Relaxed surfaces of RbTlCa6Nb16O32 (P1)

Miller indices refer to the conventional cell with roughly a = 5.1 Å, b = 5.8 Å, c = 24.7 Å, alpha = 90.2°, beta = 90.1°, gamma = 90.0°. A slab's termination, or an adsorbate's site, needn't be the most stable one. Unless it was free, the lattice is the bulk crystal's, which may come from another functional.

A (001) slab (6 Ca, 16 Nb, 32 O, 1 Rb and 1 Tl atoms), relaxed in PBEsol with the first 38 atoms held:
56
Lattice="5.0571 0 0 -0.0003 5.8443 0 0 0 40.4956" pbc="T T F"
O 4.078 4.357 12.644
O 4.033 1.428 12.674
O 1.5 2.913 12.716
O 1.502 5.792 12.715
Ca 2.431 1.426 14.258
Ca 0.496 4.359 14.383
O 3.912 1.408 16.032
O 1.43 2.868 15.954
O 3.953 4.358 16.007
O 1.426 5.824 15.971
Nb 2.249 1.428 17.314
Nb 4.777 2.878 17.253
Nb 2.265 4.341 17.271
Nb 4.794 5.81 17.298
O 1.384 2.898 18.539
O 3.958 1.438 18.619
O 3.955 4.325 18.603
O 1.423 5.792 18.565
Ca 3.02 5.789 20.173
Ca 4.96 2.886 20.29
O 4.022 1.393 21.845
O 1.5 2.883 21.898
O 4.025 4.35 21.861
O 1.539 5.777 21.924
Nb 0.675 1.403 23.149
Nb 3.187 2.866 23.165
Nb 0.658 4.335 23.193
Nb 3.203 5.798 23.21
O 4.069 1.423 24.432
O 1.498 2.851 24.492
O 4.027 4.317 24.456
O 1.494 5.807 24.509
Ca 2.427 4.315 26.08
Ca 0.492 1.407 26.206
O 1.424 5.76 27.743
O 3.948 1.404 27.79
O 1.42 2.882 27.753
O 3.903 4.314 27.819
Rb 4.898 0.01 8.189
O 4.042 1.425 10.179
O 1.514 2.871 10.19
O 4.041 4.361 10.152
O 1.52 5.832 10.173
Nb 0.655 1.438 11.414
Nb 3.207 2.902 11.382
Nb 0.683 4.345 11.358
Nb 3.203 5.804 11.399
Nb 2.266 1.387 29.045
Nb 4.782 2.869 29.067
Nb 2.239 4.332 29.103
Nb 4.773 5.773 29.087
O 3.928 1.421 30.295
O 1.422 2.84 30.296
O 3.931 4.295 30.319
O 1.409 5.804 30.258
Tl 3.081 2.813 32.192

A (101) slab (18 Ca, 48 Nb, 96 O, 3 Rb and 3 Tl atoms), relaxed in PBEsol with the first 74 atoms held:
168
Lattice="5.8443 0 0 -0.0637 25.1529 0 0 0 31.1201" pbc="T T F"
O 1.393 21.068 12.61
O 4.323 21.091 12.617
O 2.897 9.056 12.664
O 5.792 9.073 12.707
Ca 1.425 4.651 12.817
Nb 1.403 13.713 12.908
Nb 4.334 13.759 12.901
Nb 2.901 1.696 12.996
Nb 5.805 1.685 12.99
Nb 2.868 19.713 13.179
Nb 5.771 19.694 13.174
Nb 4.34 7.634 13.268
Nb 1.428 7.68 13.261
Ca 1.407 16.743 13.352
O 4.349 0.3 13.549
O 2.883 12.321 13.462
O 5.777 12.338 13.505
O 1.435 0.324 13.557
O -0.038 14.878 13.988
O 2.85 14.861 13.988
O 4.356 2.736 14.1
O 1.428 2.773 14.062
Rb 5.781 23.093 14.102
O 1.407 6.086 14.628
Ca 5.788 10.322 14.599
O 2.882 18.069 14.576
O 5.76 18.058 14.578
O 4.358 6.053 14.663
O -0.043 20.537 15.073
O 2.84 20.556 15.078
O 1.438 8.609 15.2
O 4.324 8.594 15.194
Ca 4.315 16.225 15.222
Nb 1.431 1.193 15.446
Nb 2.865 13.217 15.371
Nb 5.797 13.258 15.396
Nb 4.351 1.134 15.462
Nb 2.877 7.105 15.724
Nb 5.809 7.146 15.749
Nb 1.395 19.169 15.675
Nb 4.323 19.229 15.658
Ca 4.358 4.138 15.899
O 1.392 11.754 15.92
O 4.35 11.769 15.926
O 2.808 24.963 16.044
O 5.769 24.972 16.052
O 2.913 2.301 16.542
O 5.791 2.299 16.544
Ca 2.886 10.041 16.521
O 1.423 14.277 16.492
O 4.316 14.31 16.457
Tl 2.831 22.471 16.947
O 4.314 17.627 17.02
O 2.868 5.485 17.133
O 5.824 5.502 17.132
O 1.403 17.59 17.058
O 2.897 8.026 17.615
O 1.393 20.038 17.561
O 4.323 20.06 17.568
O 5.792 8.042 17.658
Ca 1.425 3.62 17.768
Nb 2.901 0.666 17.948
Nb 5.804 0.655 17.941
Nb 1.402 12.683 17.859
Nb 4.334 12.729 17.852
Nb 2.868 18.683 18.13
Nb 5.771 18.664 18.125
Nb 1.427 6.65 18.212
Nb 4.34 6.604 18.219
Ca 1.406 15.713 18.304
O 2.882 11.29 18.413
O 5.777 11.307 18.456
O 1.371 24.446 18.508
O 4.285 24.423 18.5
Nb 1.423 14.679 8.035
Nb 4.321 14.705 8.04
Nb 2.884 2.638 8.122
Nb 5.827 2.659 8.117
O 1.422 1.285 8.495
O 4.368 1.295 8.492
O 2.891 13.34 8.523
O 5.782 13.291 8.548
Ca 1.396 17.754 8.77
O 1.439 3.72 9.015
O 2.862 15.902 8.99
O 5.796 15.908 8.991
O 4.351 3.734 9.057
Rb 5.779 24.005 9.143
O 2.868 19.045 9.75
Ca 5.795 11.278 9.772
O 5.771 19.035 9.757
O 1.397 7.222 9.858
O 4.355 7.163 9.854
O -0.046 21.539 10.206
O 2.844 21.56 10.205
Ca 4.317 17.286 10.327
O 1.413 9.688 10.396
O 4.345 9.662 10.351
Nb 2.867 14.233 10.435
Nb 5.8 14.271 10.446
Nb 4.353 2.14 10.511
Nb 1.432 2.182 10.502
Nb 2.859 8.177 10.735
Nb 1.394 20.242 10.713
Nb 4.324 20.293 10.678
Nb 5.816 8.215 10.792
Ca 4.357 5.228 10.854
O 1.39 12.79 10.983
O 4.358 12.803 10.99
O 2.882 0.828 11.085
O 5.825 0.823 11.081
O 1.421 15.31 11.532
O 4.321 15.33 11.503
O 2.91 3.317 11.56
O 5.796 3.314 11.559
Ca 2.895 11.046 11.584
Tl 2.835 23.381 12.006
O 1.404 18.634 12.098
O 4.313 18.687 12.066
O 2.874 6.543 12.171
O 5.815 6.554 12.184
O 2.86 13.81 18.936
O 5.8 13.821 18.949
O 1.43 1.728 19.023
Rb 5.775 22.079 19.004
O 4.354 1.673 19.055
Ca 5.779 9.316 19.537
O 4.352 5.032 19.617
O 1.409 5.052 19.587
O 5.764 17.048 19.565
O 2.876 17.061 19.565
O 5.792 19.533 20.029
O 2.848 19.567 20.044
O 1.439 7.571 20.138
O 4.317 7.558 20.131
Nb 2.859 12.149 20.328
Ca 4.316 15.139 20.272
Nb 1.427 0.113 20.406
Nb 4.357 0.062 20.441
Nb -0.029 12.186 20.385
Nb 1.395 18.19 20.62
Nb 4.322 18.232 20.611
Nb 2.874 6.09 20.674
Nb 5.807 6.128 20.685
O 1.417 10.675 20.724
Ca 4.352 3.072 20.794
O 4.329 10.701 20.769
O 2.813 23.939 20.897
O 5.768 23.982 20.924
Ca 2.879 9.084 21.349
O 1.433 13.142 21.262
O 4.32 13.2 21.266
O 2.902 1.304 21.373
O 5.805 1.33 21.358
Tl 2.819 21.589 21.822
O 2.876 4.45 22.129
O 5.812 4.457 22.132
O 4.321 16.638 22.066
O 1.393 16.653 22.111
Ca 1.435 2.597 22.354
O 5.783 7.019 22.596
O 2.891 7.068 22.572
O 1.405 19.086 22.62
O 4.308 19.074 22.623
Nb 2.847 17.723 23.002
Nb 5.789 17.738 22.998
Nb 1.406 5.68 23.084
Nb 4.353 5.654 23.08

A (10-2) slab (18 Ca, 48 Nb, 96 O, 3 Rb and 3 Tl atoms), relaxed in PBEsol with the first 56 atoms held:
168
Lattice="5.8443 0 0 -0.0645 26.596 0 0 0 29.408" pbc="T T F"
Nb 2.901 6.32 12.632
Nb 5.805 6.306 12.633
Nb 5.797 19.161 12.849
O 1.428 7.808 12.915
O 2.897 14.149 12.929
Nb 2.865 19.113 12.85
O 4.356 7.798 12.967
O 5.792 14.187 12.955
O 4.316 20.626 13.141
O 0.021 0.333 13.198
O 2.904 0.351 13.191
O 1.423 20.619 13.188
Tl 2.895 2.984 13.673
Ca 4.358 9.966 13.676
Ca 5.788 16.28 13.827
O 1.435 5.494 13.864
O 4.349 5.47 13.871
O -0.02 11.787 13.938
O 2.868 11.772 13.948
Ca 1.406 22.821 13.889
O 1.392 18.206 14.123
O 4.35 18.222 14.12
Nb 1.427 13.342 14.192
Nb 4.34 13.307 14.224
O 2.881 24.605 14.164
O 5.76 24.596 14.172
Nb 4.323 26.17 14.414
Nb 1.395 26.131 14.461
Nb 1.431 7.27 14.945
Nb 4.351 7.23 14.992
O 2.913 8.801 15.235
O 5.791 8.801 15.239
Nb 1.402 20.06 15.213
Nb 4.334 20.094 15.181
O 1.438 15.195 15.282
O 4.324 15.179 15.285
O 1.457 1.309 15.54
O 4.387 1.331 15.534
Ca 1.425 10.58 15.516
O -0.038 21.629 15.458
O 2.85 21.614 15.467
Rb 0 3.821 15.647
Ca 2.886 17.121 15.578
Ca 4.314 23.435 15.729
O -0.012 6.469 16.215
O 2.872 6.457 16.214
O 1.407 12.782 16.217
O 4.358 12.775 16.264
O 2.882 19.214 16.45
O 4.313 25.603 16.438
O 5.777 19.252 16.477
O 1.403 25.593 16.49
Nb 2.877 14.24 16.557
Nb 5.809 14.288 16.555
Nb 2.932 0.502 16.769
Nb 5.835 0.483 16.776
Nb 2.878 4.609 7.971
Nb 5.824 4.625 7.957
O 1.435 6.008 8.188
O 4.347 6.049 8.215
Nb 2.878 17.335 8.221
Nb 5.776 17.365 8.221
O 5.797 12.311 8.435
O 2.911 12.255 8.458
O 1.418 18.808 8.493
O 4.307 18.762 8.483
O 2.847 24.944 8.586
O -0.031 24.953 8.633
Tl 2.84 0.643 8.841
O 1.413 3.644 8.996
O 4.366 3.645 8.979
Ca 4.352 8.22 9.117
Ca 5.8 14.326 9.193
O 1.402 16.289 9.341
O 4.337 16.293 9.337
Ca 1.409 20.987 9.327
O 2.891 9.895 9.409
O 5.808 9.912 9.356
Nb 1.447 11.429 9.48
Nb 4.335 11.408 9.544
O 2.862 22.654 9.612
O -0.055 22.65 9.651
Nb 4.347 24.198 9.677
Nb 1.39 24.165 9.755
Nb 1.429 5.42 10.256
Nb 4.351 5.383 10.284
Nb 1.399 18.159 10.524
Nb 4.332 18.195 10.507
O 2.916 6.927 10.566
O 5.783 6.928 10.567
O 1.436 13.289 10.618
O 4.335 13.28 10.635
O -0.035 19.711 10.792
O 2.842 19.697 10.803
O 1.413 25.971 10.814
O 4.309 25.976 10.789
Rb 5.816 1.878 10.868
Ca 1.416 8.735 10.851
Ca 2.882 15.182 10.874
Ca 4.308 21.546 11.067
O 2.879 4.56 11.47
O 5.823 4.566 11.469
O 1.408 10.904 11.529
O 4.364 10.89 11.59
O 2.878 17.3 11.747
O 4.317 23.703 11.737
O 5.778 17.34 11.783
O 1.408 23.69 11.809
Nb 2.878 12.335 11.882
Nb -0.03 12.383 11.885
Nb 2.873 25.184 12.085
Nb 5.772 25.17 12.081
Nb 2.9 8.243 17.318
Nb 5.804 8.215 17.315
Nb 2.86 21.016 17.52
Nb -0.049 21.065 17.523
O 1.422 9.71 17.604
O 2.895 16.058 17.625
O 4.359 9.692 17.677
O 5.796 16.098 17.662
O 4.31 22.509 17.816
O 0.013 2.241 17.944
O 2.914 2.251 17.942
O 1.421 22.495 17.877
Tl 2.896 5.105 18.334
Ca 4.362 11.841 18.347
Ca 5.791 18.216 18.532
O 1.427 7.414 18.57
O 4.356 7.406 18.594
O -0.015 13.697 18.601
O 2.864 13.683 18.611
Ca 1.413 24.667 18.555
O 1.393 20.109 18.786
O 4.338 20.118 18.769
O 2.888 26.484 18.832
O 5.757 26.479 18.84
Nb 1.43 15.234 18.883
Nb 4.341 15.199 18.899
Nb 4.387 1.431 19.127
Nb 1.463 1.394 19.152
Nb 1.435 9.201 19.668
Nb 4.34 9.17 19.744
O 2.887 10.728 19.783
O 5.815 10.728 19.79
Nb 1.382 21.968 19.924
Nb 4.338 21.988 19.861
O 2.863 23.484 20.046
O 5.783 23.501 19.994
Ca 1.425 12.393 20.077
O 1.427 17.105 20.068
O 4.336 17.102 20.073
Ca 2.873 19.07 20.211
Ca 4.318 25.172 20.269
O 1.455 3.162 20.498
O 4.395 3.158 20.514
Rb 0.006 5.824 20.519
O -0.014 8.428 20.784
O 2.867 8.418 20.771
O 1.412 14.582 20.912
O 4.366 14.63 20.922
O 5.763 21.142 20.947
O 2.876 21.084 20.97
O 4.38 0.72 21.183
O 1.472 0.755 21.2
Nb 2.897 16.026 21.185
Nb 5.796 16.056 21.186
Nb 0.016 2.126 21.481
Nb 2.913 2.144 21.476
